Relaxed structures: P63/mmc TiSe(10-10) on Fm-3m ZrN(100)

4 cells of TiSe(10-10) on 9 of ZrN(100), with [2-423] along [011]; the film is strained by +1.7% and +0.6% in the plane and −0.9% along its normal. The learned potential PET-MAD placed the film on the substrate, for up to three pairs of terminations. DFT then relaxed up to 6 Å on each side of the interface, with the rest of the substrate held and the rest of the film rigid, and the same atoms of each slab alone.

The interface (54 N, 32 Se, 32 Ti and 54 Zr atoms), relaxed in r2SCAN+rVV10:
172
Lattice="9.716 0 0 0 9.716 0 0 0 38.4" pbc="T T F"
N 0.004 0.001 6.762
N 3.243 0.001 6.762
N 6.482 0.001 6.762
N 0.004 3.24 6.762
N 3.243 3.24 6.762
N 6.482 3.24 6.762
N 0.004 6.478 6.762
N 3.243 6.478 6.762
N 6.482 6.478 6.762
Zr 1.621 1.62 6.965
Zr 4.859 1.62 6.965
Zr 8.098 1.62 6.965
Zr 1.621 4.858 6.965
Zr 4.859 4.858 6.965
Zr 8.098 4.858 6.965
Zr 1.621 8.097 6.965
Zr 4.859 8.097 6.965
Zr 8.098 8.097 6.965
N 1.621 1.619 9.117
N 4.86 1.619 9.117
N 8.099 1.619 9.117
Zr 0 3.237 9.15
Zr 3.238 3.237 9.15
Zr 6.477 3.237 9.15
N 1.621 4.857 9.117
N 4.86 4.857 9.117
N 8.099 4.857 9.117
Zr 0 6.476 9.15
Zr 3.238 6.476 9.15
Zr 6.477 6.476 9.15
N 1.621 8.096 9.117
N 4.86 8.096 9.117
N 8.099 8.096 9.117
Zr 0 9.715 9.15
Zr 3.238 9.715 9.15
Zr 6.477 9.715 9.15
N 0 0 11.426
N 3.239 0 11.426
N 6.477 0 11.426
Zr 1.619 1.619 11.426
Zr 4.858 1.619 11.426
Zr 8.097 1.619 11.426
N 0 3.239 11.426
N 3.239 3.239 11.426
N 6.477 3.239 11.426
Zr 1.619 4.858 11.426
Zr 4.858 4.858 11.426
Zr 8.097 4.858 11.426
N 0 6.477 11.426
N 3.239 6.477 11.426
N 6.477 6.477 11.426
Zr 1.619 8.097 11.426
Zr 4.858 8.097 11.426
Zr 8.097 8.097 11.426
Zr 0 0 13.716
Zr 3.239 0 13.716
Zr 6.477 0 13.716
N 1.619 1.619 13.716
N 4.858 1.619 13.716
N 8.097 1.619 13.716
Zr 0 3.239 13.716
Zr 3.239 3.239 13.716
Zr 6.477 3.239 13.716
N 1.619 4.858 13.716
N 4.858 4.858 13.716
N 8.097 4.858 13.716
Zr 0 6.477 13.716
Zr 3.239 6.477 13.716
Zr 6.477 6.477 13.716
N 1.619 8.097 13.716
N 4.858 8.097 13.716
N 8.097 8.097 13.716
Zr 1.623 1.615 15.986
Zr 4.856 1.623 15.968
Zr 8.096 1.62 15.97
Zr 1.627 4.865 15.972
Zr 4.854 4.862 15.978
Zr 8.092 4.859 15.967
Zr 1.622 8.095 15.986
Zr 4.851 8.089 15.972
Zr 8.101 8.093 15.986
N 3.235 0.004 16.093
N 9.714 0.002 16.097
N 0.005 3.234 16.073
N 3.239 3.239 16.085
N 6.474 3.242 16.054
N 3.24 6.476 16.064
N 6.477 6.477 16.085
N 9.712 6.481 16.093
N 6.481 9.711 16.075
N 4.858 1.644 18.206
N 8.11 1.606 18.176
N 1.664 4.866 18.188
N 8.072 4.858 18.205
N 1.584 8.132 18.175
N 4.85 8.051 18.188
Zr 3.283 0.005 18.338
Zr 6.462 0.009 18.296
Zr 9.713 0.003 18.297
N 1.625 1.635 18.278
Zr 3.239 3.24 18.282
Zr 6.477 3.239 18.289
Zr 9.707 3.253 18.294
N 4.862 4.854 18.253
Zr 9.711 6.433 18.335
Zr 3.237 6.478 18.324
Zr 6.476 6.477 18.282
N 8.081 8.091 18.279
Se 0.172 4.654 20.83
Se 5.047 9.535 20.829
Se 7.069 2.633 20.901
Se 2.428 7.274 20.868
Ti 2.715 0.055 21.944
Ti 7.468 0.267 21.941
Ti 9.435 2.235 21.948
Ti 4.703 2.13 21.986
Ti 2.596 4.991 22.012
Ti 7.575 5.002 21.979
Ti 9.649 6.985 21.951
Ti 4.71 7.109 22.017
Se 2.297 2.465 22.665
Se 5.014 4.69 22.668
Se 7.237 7.405 22.665
Se 0.161 9.541 22.654
Se 6.092 1.167 23.873
Se 8.526 3.614 23.873
Se 1.257 6.016 23.873
Se 3.676 8.449 23.872
Ti 8.572 1.135 24.549
Ti 3.619 1.207 24.561
Ti 3.732 5.976 24.567
Ti 8.501 6.088 24.561
Ti 1.247 3.587 24.798
Ti 6.095 3.595 24.805
Ti 6.102 8.442 24.797
Ti 1.237 8.452 24.802
Se 1.237 1.163 25.706
Se 3.671 3.589 25.711
Se 6.116 6.022 25.711
Se 8.53 8.467 25.705
Se 7.32 2.382 26.773
Se 0.033 4.811 26.773
Se 2.462 7.24 26.773
Se 4.891 9.669 26.773
Ti 0.004 2.41 27.759
Ti 4.919 2.353 27.756
Ti 2.433 4.839 27.759
Ti 7.348 4.782 27.756
Ti 0.061 7.211 27.756
Ti 4.862 7.268 27.759
Ti 2.49 9.64 27.756
Ti 7.291 9.697 27.759
Se 2.46 2.381 28.532
Se 4.889 4.81 28.532
Se 7.318 7.239 28.532
Se 0.031 9.668 28.532
Se 6.107 1.175 29.882
Se 8.536 3.604 29.882
Se 1.249 6.033 29.882
Se 3.678 8.462 29.882
Ti 8.678 1.034 30.42
Ti 3.542 1.314 30.42
Ti 1.391 3.463 30.42
Ti 5.971 3.743 30.42
Ti 3.821 5.892 30.42
Ti 8.4 6.172 30.42
Ti 6.249 8.321 30.42
Ti 1.113 8.601 30.42
Se 1.25 1.174 31.678
Se 3.679 3.603 31.678
Se 6.109 6.032 31.678
Se 8.537 8.461 31.678

The strained slab of P63/mmc TiSe(10-10) alone (32 Se and 32 Ti atoms), relaxed in r2SCAN+rVV10:
64
Lattice="9.716 0 0 0 9.716 0 0 0 24" pbc="T T F"
Se 7.31 2.389 6.567
Se 0.023 4.817 6.567
Se 2.452 7.247 6.567
Se 4.881 9.675 6.567
Ti 7.186 0.085 7.813
Ti 5.006 2.263 7.813
Ti 9.614 2.513 7.813
Ti 7.436 4.692 7.814
Ti 2.328 4.943 7.813
Ti 0.149 7.12 7.813
Ti 4.756 7.371 7.813
Ti 2.578 9.55 7.814
Se 2.452 2.388 8.289
Se 4.882 4.817 8.289
Se 7.31 7.246 8.289
Se 0.024 9.675 8.289
Se 6.094 1.173 9.693
Se 8.524 3.601 9.693
Se 1.236 6.031 9.693
Se 3.666 8.459 9.693
Ti 8.558 1.136 10.354
Ti 3.63 1.207 10.356
Ti 1.272 3.566 10.355
Ti 6.06 3.636 10.357
Ti 3.7 5.994 10.354
Ti 8.487 6.064 10.356
Ti 6.13 8.424 10.355
Ti 1.202 8.495 10.357
Se 1.235 1.173 11.422
Se 3.665 3.601 11.422
Se 6.093 6.031 11.422
Se 8.523 8.459 11.422
Se 7.31 2.386 12.511
Se 0.023 4.815 12.511
Se 2.452 7.244 12.511
Se 4.881 9.673 12.511
Ti 4.908 2.357 13.494
Ti 9.71 2.415 13.497
Ti 2.422 4.844 13.497
Ti 7.337 4.786 13.494
Ti 0.05 7.215 13.494
Ti 4.851 7.273 13.497
Ti 2.479 9.644 13.494
Ti 7.28 9.702 13.497
Se 2.45 2.385 14.271
Se 4.879 4.814 14.271
Se 7.308 7.243 14.271
Se 0.021 9.672 14.271
Se 6.097 1.179 15.62
Se 8.526 3.608 15.62
Se 1.239 6.037 15.62
Se 3.668 8.466 15.62
Ti 8.668 1.038 16.158
Ti 3.532 1.318 16.158
Ti 1.381 3.467 16.158
Ti 5.961 3.747 16.158
Ti 3.81 5.896 16.158
Ti 8.39 6.176 16.158
Ti 6.239 8.325 16.158
Ti 1.103 8.605 16.158
Se 1.24 1.179 17.416
Se 3.669 3.608 17.416
Se 6.098 6.037 17.416
Se 8.527 8.466 17.416
